Relaxed structures: Si0.5Ge0.5/Si0.03125Ge0.96875 on Si0.5Ge0.5(001)

Each layer is strained to the substrate's lattice, and an alloy is one quasirandom cell.

A superlattice of the two layers (Ge68Si28), relaxed in r2SCAN:
96
Lattice="7.8362 0 0 0 7.8362 0 0 0 33.7282" pbc="T T T"
Ge 0 0 0.737
Ge 3.918 0 0.717
Si 0 3.918 0.718
Si 3.918 3.918 0.687
Si 1.969 3.941 2.034
Si 5.867 3.896 2.034
Si 5.868 0.022 2.102
Si 1.968 7.814 2.102
Ge 1.985 1.977 3.429
Si 5.85 1.977 3.419
Si 1.986 5.859 3.419
Ge 5.851 5.859 3.429
Si 3.948 1.99 4.805
Ge 7.803 1.992 4.816
Ge 0.034 5.844 4.816
Si 3.888 5.846 4.805
Ge 0 0 6.222
Ge 3.918 0 6.158
Si 0 3.918 6.22
Si 3.918 3.918 6.159
Ge 1.978 0.032 7.631
Ge 1.976 3.887 7.569
Ge 5.861 3.949 7.569
Ge 5.858 7.804 7.631
Si 1.991 1.98 9.011
Ge 5.846 1.978 9.01
Ge 1.99 5.858 9.01
Si 5.845 5.856 9.011
Ge 0.032 1.993 10.39
Si 3.89 1.994 10.391
Si 3.946 5.842 10.391
Ge 7.804 5.843 10.39
Ge 3.918 0 11.738
Ge 0 0 11.799
Si 0 3.918 11.807
Si 3.918 3.918 11.762
Si 5.858 0.03 13.145
Si 1.969 3.948 13.119
Si 5.867 3.888 13.119
Si 1.978 7.806 13.145
Ge 1.987 1.961 14.483
Si 5.849 1.962 14.493
Si 1.987 5.875 14.493
Ge 5.849 5.875 14.483
Ge 7.811 1.936 15.881
Si 3.94 1.963 15.867
Ge 0.025 5.901 15.881
Si 3.896 5.873 15.867
Ge 3.918 0 17.24
Si 0 0 17.283
Ge 0 3.918 17.294
Ge 3.918 3.918 17.25
Ge 1.941 0.006 18.675
Ge 1.969 3.912 18.706
Ge 5.867 3.924 18.706
Ge 5.895 7.83 18.675
Ge 1.962 1.952 20.134
Ge 5.875 1.952 20.123
Ge 1.961 5.884 20.123
Ge 5.875 5.884 20.134
Ge 3.921 1.953 21.567
Ge 7.834 1.958 21.561
Ge 0.003 5.878 21.561
Ge 3.915 5.883 21.567
Ge 0 0 22.998
Ge 3.918 0 23.006
Ge 0 3.918 22.997
Ge 3.918 3.918 23.005
Ge 1.957 0.001 24.435
Ge 5.879 -0.001 24.435
Ge 1.953 3.918 24.442
Ge 5.883 3.919 24.442
Ge 1.953 1.954 25.875
Ge 5.883 1.954 25.875
Ge 1.953 5.883 25.875
Ge 5.883 5.883 25.875
Ge 0 1.93 27.325
Ge 3.918 1.957 27.302
Ge 0 5.907 27.325
Ge 3.919 5.88 27.302
Si 0 0 28.738
Ge 3.918 0 28.742
Ge 0 3.918 28.729
Ge 3.918 3.918 28.733
Ge 5.908 0.003 30.151
Ge 1.956 3.921 30.163
Ge 5.88 3.916 30.163
Ge 1.928 7.834 30.151
Ge 1.951 1.96 31.589
Ge 5.886 1.96 31.599
Ge 1.95 5.876 31.599
Ge 5.885 5.876 31.589
Ge 0.006 1.983 33.044
Ge 3.912 1.977 33.019
Ge 3.924 5.86 33.019
Ge 7.83 5.853 33.044
